Relaxed structures from a DFT study of an adlayer of iPr-amd on Co/Si-terminated CoSi(100)

They can include metastable forms and reference structures, such as a clean host or a free molecule. Learned potentials proposed many of the starting structures, and made any amorphous part.

A slab (C32Co64H68N8Si64), relaxed in rev-vdW-DF2 with the first 64 atoms held:
236
Lattice="12.4992 0 0 0 12.4992 0 0 0 25" pbc="T T F"
Co 0 2.219 6
Co 6.25 2.219 6
Co 3.125 5.344 6
Co 9.374 5.344 6
Co 0 8.469 6
Co 6.25 8.469 6
Co 3.125 11.594 6
Co 9.374 11.594 6
Si 0.983 0 6.055
Si 7.232 0 6.055
Si 4.107 3.125 6.055
Si 10.357 3.125 6.055
Si 0.983 6.25 6.055
Si 7.232 6.25 6.055
Si 4.107 9.374 6.055
Si 10.357 9.374 6.055
Si 4.687 0.58 6.874
Si 10.937 0.58 6.874
Co 2.468 1.562 6.929
Co 8.718 1.562 6.929
Si 1.562 3.704 6.874
Si 7.812 3.704 6.874
Co 5.593 4.687 6.929
Co 11.842 4.687 6.929
Si 4.687 6.829 6.874
Si 10.937 6.829 6.874
Co 2.468 7.812 6.929
Co 8.718 7.812 6.929
Si 1.562 9.954 6.874
Si 7.812 9.954 6.874
Co 5.593 10.937 6.929
Co 11.842 10.937 6.929
Co 4.687 2.468 8.21
Co 10.937 2.468 8.21
Co 1.562 5.593 8.21
Co 7.812 5.593 8.21
Co 4.687 8.718 8.21
Co 10.937 8.718 8.21
Co 1.562 11.842 8.21
Co 7.812 11.842 8.21
Si 0.58 1.562 8.264
Si 6.829 1.562 8.264
Si 3.704 4.687 8.264
Si 9.954 4.687 8.264
Si 0.58 7.812 8.264
Si 6.829 7.812 8.264
Si 3.704 10.937 8.264
Si 9.954 10.937 8.264
Co 5.344 0 9.139
Co 11.594 0 9.139
Si 3.125 0.983 9.084
Si 9.374 0.983 9.084
Co 2.219 3.125 9.139
Co 8.469 3.125 9.139
Si 0 4.107 9.084
Si 6.25 4.107 9.084
Co 5.344 6.25 9.139
Co 11.594 6.25 9.139
Si 3.125 7.232 9.084
Si 9.374 7.232 9.084
Co 2.219 9.374 9.139
Co 8.469 9.374 9.139
Si 0 10.357 9.084
Si 6.25 10.357 9.084
Co 0.028 2.23 10.416
Co 6.256 2.212 10.424
Co 3.149 5.35 10.422
Co 9.391 5.349 10.427
Co 0.017 8.474 10.437
Co 6.27 8.469 10.42
Co 3.133 11.586 10.434
Co 9.397 11.594 10.412
Si 7.224 0.006 10.459
Si 4.117 3.101 10.502
Si 10.357 3.147 10.458
Si 7.245 6.229 10.506
Si 0.982 6.267 10.475
Si 4.099 9.381 10.477
Si 10.375 9.355 10.508
Si 0.999 12.478 10.506
Si 10.971 0.584 11.251
Co 2.49 1.523 11.35
Co 8.694 1.577 11.283
Si 1.606 3.7 11.276
Si 7.812 3.675 11.347
Co 5.618 4.634 11.337
Co 11.827 4.707 11.31
Si 4.718 6.821 11.271
Co 2.452 7.822 11.336
Co 8.748 7.771 11.345
Si 7.85 9.942 11.266
Co 5.577 10.935 11.312
Co 11.869 10.909 11.349
Si 4.679 0.532 11.366
Si 10.944 6.807 11.361
Si 1.557 9.917 11.382
Co 10.967 2.502 12.545
Co 7.842 11.865 12.546
Co 4.719 2.421 12.618
Co 1.6 5.614 12.57
Co 7.859 5.554 12.621
Co 4.721 8.738 12.574
Co 10.99 8.692 12.638
Co 1.604 11.806 12.64
Si 0.622 1.542 12.777
Si 6.782 1.474 12.838
Si 3.749 4.659 12.807
Si 6.888 7.776 12.796
Si 10.002 10.905 12.778
Si 9.925 4.616 12.864
Si 0.549 7.737 12.885
Si 3.652 10.836 12.877
Si 9.451 0.903 13.276
Si 0.093 4.024 13.32
Si 6.368 10.258 13.324
Co 2.225 3.077 13.412
Co 5.37 6.205 13.36
Si 3.249 7.14 13.365
Co 8.486 9.34 13.389
Co 11.579 12.486 13.375
Co 8.441 2.917 13.623
Si 6.338 4.032 13.636
Si 3.225 0.942 13.697
Co 11.577 6.052 13.655
Si 9.477 7.177 13.661
Co 2.154 9.129 13.747
Si 0.082 10.384 13.706
Co 5.314 12.259 13.655
H 11.054 0.346 14.918
H 1.847 3.427 15.035
H 8.335 9.904 15.044
H 5.679 6.681 15.091
H 0.407 0.254 15.299
H 5.635 8.9 15.294
H 2.407 6.051 15.372
H 12.378 2.936 15.471
H 3.652 3.154 15.473
N 6.085 3.764 15.464
N 9.264 6.993 15.514
H 10.029 9.353 15.525
H 9.139 12.084 15.471
H 7.486 0.139 15.571
N 3.082 0.772 15.559
N 8.091 2.602 15.574
N 11.27 5.833 15.63
N 12.406 10.361 15.568
N 4.927 11.867 15.61
C 11.886 0.181 15.689
H 9.891 1.719 15.794
C 2.617 3.111 15.822
H 4.357 4.863 15.798
H 7.14 5.947 15.834
H 7.431 7.947 15.773
N 1.538 8.728 15.813
C 8.979 9.389 15.831
H 10.74 3.387 15.884
H 0.64 5.085 15.883
H 3.797 7.041 15.922
H 4.08 9.371 15.916
H 6.677 10.863 15.892
C 6.068 6.117 15.987
C 8.45 0.164 16.097
C 6.917 2.898 16.102
C 5.154 9.395 16.146
C 11.778 3.457 16.228
C 5.357 4.797 16.234
C 10.104 6.155 16.177
C 2.84 6.6 16.222
C 8.436 8.011 16.207
C 0.415 9.293 16.219
C 3.791 12.274 16.151
H 1.235 1.546 16.258
C 8.93 1.611 16.3
H 11.691 1.023 16.36
C 2.307 1.733 16.385
C 12.181 4.928 16.393
C 5.685 10.822 16.355
H 10.616 11.133 16.404
C 11.69 11.362 16.387
H 2.452 3.901 16.569
H 8.87 10.098 16.666
H 5.907 6.82 16.816
C 1.902 7.635 16.755
H 11.653 7.761 16.892
H 3.027 5.877 17.028
H 0.982 7.092 16.978
H 5.349 8.788 17.043
H 8.36 12.14 17.061
H 6.733 1.1 17.226
H 5.274 2.066 17.158
H 11.894 2.908 17.176
H 3.306 10.483 17.212
H 2.054 11.712 17.225
C 6.359 2.121 17.273
C 12.02 8.713 17.301
C 3.131 11.555 17.304
H 8.534 5.337 17.382
C 9.619 5.477 17.44
H 10.067 4.488 17.504
H 11.145 9.343 17.467
C 8.281 7.962 17.733
C 9.2 1.884 17.797
C 5.218 4.644 17.755
C 2.557 1.768 17.905
C 12.436 5.219 17.901
C 5.908 11.104 17.863
C 12.147 11.503 17.87
H 10.204 1.508 18.049
H 9.169 2.952 18.041
H 3.54 8.377 18.01
H 7.653 8.819 18.011
H 12.476 0.033 18.075
H 4.618 3.787 18.077
H 0.995 5.004 18.121
H 4.721 5.551 18.128
H 7.781 7.065 18.112
C 2.469 8.152 18.096
H 0.474 10.837 18.141
H 6.923 10.786 18.144
H 5.82 12.168 18.111
H 3.625 1.739 18.164
H 6.2 4.599 18.249
H 12.244 6.255 18.198
H 6.601 2.523 18.264
H 2.147 2.715 18.287
H 9.244 8.082 18.251
H 12.494 8.522 18.271
H 3.465 11.867 18.3
H 9.86 6.011 18.368
H 2.054 0.964 18.452
H 8.495 1.367 18.46
H 1.965 9.055 18.462
H 5.211 10.549 18.506
H 11.839 4.575 18.56
H 11.316 11.286 18.558
H 2.359 7.368 18.864
